Relaxed point defects in PdC2Na2 (P-3m1)

Each is one defect in a periodic cell, named by the atoms that it adds and removes. Nearby atoms may have rearranged, and its site needn't be the most stable one. Unless it was free, the lattice is the bulk crystal's, which may come from another functional.

C in place of one Pd atom (C25Na24Pd11, charge +2, atomic moments summing to 1.2 μB), loosely relaxed in r2SCAN:
60
Lattice="8.879 0 -5.2457 -4.4395 7.6895 -5.2457 4.4395 7.6895 5.2457" pbc="T T T"
C 4.438 7.693 -9.299
C 4.436 7.697 -8
C 6.718 3.875 -7.234
C -0.001 7.624 -7.234
C 6.612 11.566 -7.24
Na 4.443 4.91 -6.828
Na 2.018 9.076 -6.831
Na 6.847 9.085 -6.836
Pd 4.447 7.683 -6.071
Pd 6.587 11.557 -5.253
Pd 2.21 3.904 -5.24
Pd 6.692 3.914 -5.247
Pd 0.025 7.633 -5.243
Pd 8.823 7.668 -5.243
Pd 2.279 11.504 -5.241
Na 4.442 2.652 -3.854
Na 0.073 10.2 -3.855
Na 8.788 10.207 -3.855
Na 8.885 2.707 -3.668
Na -2.097 6.337 -3.668
Na 2.31 6.455 -3.716
Na 6.576 6.475 -3.715
Na 4.435 10.154 -3.711
Na 6.533 14.033 -3.671
C 6.664 3.907 -3.255
C 0.044 7.66 -3.255
C 6.607 11.516 -3.258
C 2.248 3.891 -3.243
C 8.825 7.694 -3.248
C 2.243 11.486 -3.245
C 4.439 7.69 -2.855
C 2.266 3.838 -1.981
C 6.688 3.878 -1.993
C 0.015 7.644 -1.992
C 8.861 7.72 -1.986
C 2.204 11.49 -1.983
C 6.623 11.54 -1.995
Na 2.356 1.317 -1.567
C 4.444 7.687 -1.588
Na 10.993 9.066 -1.561
Na -0.02 12.675 -1.571
Na 0.082 5.126 -1.433
Na 4.467 5.118 -1.398
Na 8.849 5.2 -1.437
Na 2.197 8.942 -1.397
Na 6.652 9.002 -1.392
Na 4.404 12.753 -1.433
Pd 2.273 3.794 0.008
Pd 8.908 7.76 0.009
Pd 2.152 11.51 0.012
Pd 4.423 7.697 0.504
Na 2.075 6.331 1.484
Na 6.809 6.323 1.486
Na 4.448 10.411 1.479
C 2.262 3.81 1.992
C 8.889 7.743 2
C 2.17 11.515 2
C 4.446 7.682 2.488
C 4.442 7.685 3.79
C 4.44 7.688 5.114

C in place of one Pd atom (C25Na24Pd11, charge +4), loosely relaxed in r2SCAN:
60
Lattice="8.879 0 -5.2457 -4.4395 7.6895 -5.2457 4.4395 7.6895 5.2457" pbc="T T T"
C 4.44 7.694 -9.32
C 4.437 7.7 -8.023
C 6.717 3.897 -7.234
C -0.005 7.616 -7.239
C 6.594 11.584 -7.239
Na 4.434 4.889 -6.87
Na 1.994 9.083 -6.856
Na 6.881 9.117 -6.853
Pd 4.442 7.691 -6.15
Pd 2.223 3.918 -5.243
Pd 6.703 3.939 -5.247
Pd 0.045 7.614 -5.249
Pd 8.81 7.656 -5.243
Pd 2.293 11.49 -5.241
Pd 6.559 11.555 -5.248
Na 4.447 2.665 -3.87
Na 0.076 10.19 -3.853
Na 8.764 10.205 -3.88
Na 8.874 2.751 -3.661
Na 2.315 6.459 -3.701
Na 6.558 6.494 -3.677
Na 4.436 10.138 -3.657
Na 6.501 14.017 -3.661
Na -2.052 6.322 -3.644
C 2.259 3.896 -3.251
C 6.655 3.934 -3.251
C 0.061 7.662 -3.254
C 8.809 7.696 -3.251
C 6.583 11.508 -3.255
C 2.249 11.467 -3.25
C 4.432 7.691 -2.784
C 2.276 3.837 -1.987
C 6.695 3.883 -1.987
C 0.014 7.639 -1.99
C 8.85 7.731 -1.987
C 2.208 11.467 -1.985
C 6.606 11.536 -1.99
Na 2.377 1.322 -1.582
Na 10.954 9.094 -1.581
Na -0.029 12.63 -1.577
Na 8.841 5.22 -1.452
C 4.45 7.68 -1.519
Na 0.108 5.122 -1.438
Na 4.474 5.113 -1.425
Na 2.2 8.918 -1.394
Na 6.655 9.009 -1.387
Na 4.396 12.745 -1.421
Pd 2.307 3.784 0.004
Pd 8.892 7.771 0.005
Pd 2.163 11.49 0.01
Pd 4.47 7.669 0.565
Na 2.049 6.326 1.485
Na 6.844 6.297 1.49
Na 4.454 10.443 1.48
C 2.264 3.82 1.993
C 8.883 7.755 1.994
C 2.158 11.516 1.997
C 4.443 7.677 2.485
C 4.437 7.682 3.793
C 4.438 7.685 5.101

C in place of one Pd atom (C25Na24Pd11, charge -2), loosely relaxed in r2SCAN:
60
Lattice="8.879 0 -5.2457 -4.4395 7.6895 -5.2457 4.4395 7.6895 5.2457" pbc="T T T"
C 4.485 7.641 -9.877
C 4.461 7.689 -8.57
C -0.067 7.702 -7.283
C 4.42 7.766 -7.257
C 6.741 11.602 -7.263
C 6.625 3.842 -7.243
Na 4.449 5.176 -6.673
Na 6.663 9.01 -6.668
Na 2.176 8.961 -6.638
Pd 4.425 7.748 -5.345
Pd -0.106 7.789 -5.29
Pd 2.268 11.54 -5.254
Pd 6.813 11.593 -5.272
Pd 6.596 3.803 -5.245
Na 4.524 10.268 -3.885
Na 6.603 6.398 -3.801
Na 2.216 6.465 -3.848
Na 4.297 2.453 -3.706
Na -2.262 6.463 -3.718
Na 6.76 14.105 -3.71
Na 8.835 2.49 -3.646
Na 9.009 10.19 -3.622
Na 0.002 10.41 -3.61
C 4.436 7.71 -3.419
C 2.133 3.84 -3.275
C 6.59 3.787 -3.261
C 8.868 7.638 -3.296
C -0.036 7.778 -3.304
C 2.287 11.536 -3.258
C 6.753 11.54 -3.281
C 4.493 7.564 -2.167
C 2.13 3.774 -2.013
C 6.649 3.807 -1.999
C 8.923 7.646 -2.034
C 0.008 7.73 -2.042
C 6.695 11.527 -2.018
C 2.214 11.578 -1.998
Na 4.383 4.954 -1.59
Na -0.045 5.11 -1.518
Na 8.918 5.089 -1.506
Na 6.68 8.931 -1.528
Na 2.337 8.954 -1.488
Na 4.446 12.838 -1.457
Na 0.012 13.481 -1.161
Na 1.65 1.077 -1.081
Na 11.507 8.781 -0.904
Pd 4.61 7.399 -0.255
Pd 2.134 3.793 -0.017
Pd 8.971 7.647 -0.043
Pd 0.001 7.692 -0.047
Pd 6.627 11.531 -0.023
Pd 2.205 11.618 -0.009
Na 4.377 10.127 1.443
Na 6.759 6.381 1.453
Na 2.272 6.476 1.471
C 4.546 7.526 1.673
C 2.168 3.872 1.972
C 8.932 7.638 1.952
C 2.223 11.603 1.987
C 4.181 8.013 2.765

C in place of one Pd atom (C25Na24Pd11, charge +1, atomic moments summing to 0.6 μB), relaxed in r2SCAN:
60
Lattice="8.879 0 -5.2457 -4.4395 7.6895 -5.2457 4.4395 7.6895 5.2457" pbc="T T T"
C 4.443 7.692 -9.255
C 4.438 7.693 -7.952
C 6.707 3.855 -7.235
C -0.018 7.646 -7.235
C 6.625 11.564 -7.234
Na 4.44 4.971 -6.826
Na 2.076 9.035 -6.832
Na 6.782 9.046 -6.837
Pd 4.445 7.679 -5.969
Pd 2.208 3.895 -5.243
Pd 6.698 3.891 -5.246
Pd 0.01 7.64 -5.244
Pd 8.849 7.667 -5.24
Pd 2.266 11.529 -5.243
Pd 6.597 11.553 -5.245
Na 4.434 2.64 -3.809
Na 2.318 6.469 -3.798
Na 6.566 6.472 -3.775
Na 4.439 10.139 -3.777
Na 0.071 10.22 -3.824
Na 8.805 10.216 -3.826
Na 8.889 2.633 -3.698
Na -2.152 6.375 -3.692
Na 6.615 14.077 -3.707
C 6.669 3.889 -3.252
C 0.037 7.666 -3.251
C 2.248 11.504 -3.251
C 6.61 11.523 -3.253
C 2.239 3.893 -3.25
C 8.836 7.685 -3.246
C 4.44 7.689 -2.922
C 2.264 3.833 -1.989
C 6.678 3.865 -1.99
C 0.018 7.659 -1.988
C 8.865 7.717 -1.984
C 2.196 11.506 -1.989
C 6.63 11.526 -1.99
C 4.442 7.693 -1.652
Na 2.257 1.276 -1.513
Na 0.074 5.126 -1.461
Na 8.845 5.182 -1.468
Na 11.048 9.012 -1.537
Na -0.035 12.754 -1.523
Na 4.41 12.759 -1.474
Na 4.457 5.149 -1.385
Na 2.221 8.936 -1.385
Na 6.635 8.974 -1.373
Pd 2.267 3.797 0.006
Pd 8.899 7.748 0.008
Pd 2.171 11.524 0.007
Pd 4.438 7.703 0.437
Na 2.142 6.361 1.498
Na 6.756 6.372 1.503
Na 4.455 10.352 1.504
C 2.249 3.815 1.997
C 8.895 7.733 1.996
C 2.18 11.521 1.996
C 4.442 7.688 2.503
C 4.438 7.687 3.809
C 4.443 7.689 5.146

C in place of one Pd atom (C25Na24Pd11, charge -1, atomic moments summing to 0.6 μB), loosely relaxed in r2SCAN:
60
Lattice="8.879 0 -5.2457 -4.4395 7.6895 -5.2457 4.4395 7.6895 5.2457" pbc="T T T"
C 4.527 7.536 -9.921
C 4.459 7.675 -8.615
C -0.09 7.713 -7.26
C 4.397 7.779 -7.311
C 6.618 3.856 -7.243
C 6.753 11.604 -7.247
Na 4.412 5.168 -6.68
Na 2.121 8.959 -6.674
Na 6.684 9.03 -6.664
Pd 4.393 7.78 -5.385
Pd -0.095 7.786 -5.267
Pd 2.275 11.506 -5.256
Pd 6.813 11.581 -5.253
Pd 6.592 3.813 -5.246
Na 6.617 6.405 -3.763
Na 2.182 6.453 -3.826
Na 4.534 10.292 -3.84
Na 4.295 2.467 -3.705
Na 8.872 2.534 -3.663
Na -2.199 6.45 -3.742
Na 9.001 10.193 -3.652
Na 6.721 14.095 -3.72
Na 0.01 10.401 -3.598
C 4.419 7.714 -3.446
C 2.129 3.831 -3.259
C 6.615 3.784 -3.262
C 8.882 7.647 -3.274
C -0.032 7.784 -3.277
C 2.296 11.533 -3.259
C 6.756 11.542 -3.261
C 4.516 7.555 -2.2
C 2.137 3.762 -1.998
C 6.687 3.796 -2.001
C 0.007 7.726 -2.015
C 8.933 7.662 -2.013
C 6.678 11.535 -2
C 2.218 11.574 -1.999
Na 4.403 4.942 -1.562
Na -0.028 5.107 -1.49
Na 8.943 5.109 -1.501
Na 2.338 8.952 -1.492
Na 6.715 8.955 -1.514
Na 4.438 12.846 -1.446
Na -0.013 13.431 -1.213
Na 1.703 1.07 -1.137
Na 11.376 8.813 -0.973
Pd 4.638 7.427 -0.265
Pd 2.155 3.786 -0.004
Pd 8.953 7.635 -0.018
Pd 0.011 7.666 -0.023
Pd 6.615 11.531 -0.007
Pd 2.187 11.617 -0.011
Na 6.766 6.363 1.44
Na 4.354 10.157 1.445
Na 2.276 6.466 1.455
C 4.559 7.552 1.686
C 2.189 3.87 1.988
C 8.915 7.652 1.976
C 2.203 11.612 1.988
C 4.14 8.015 2.771
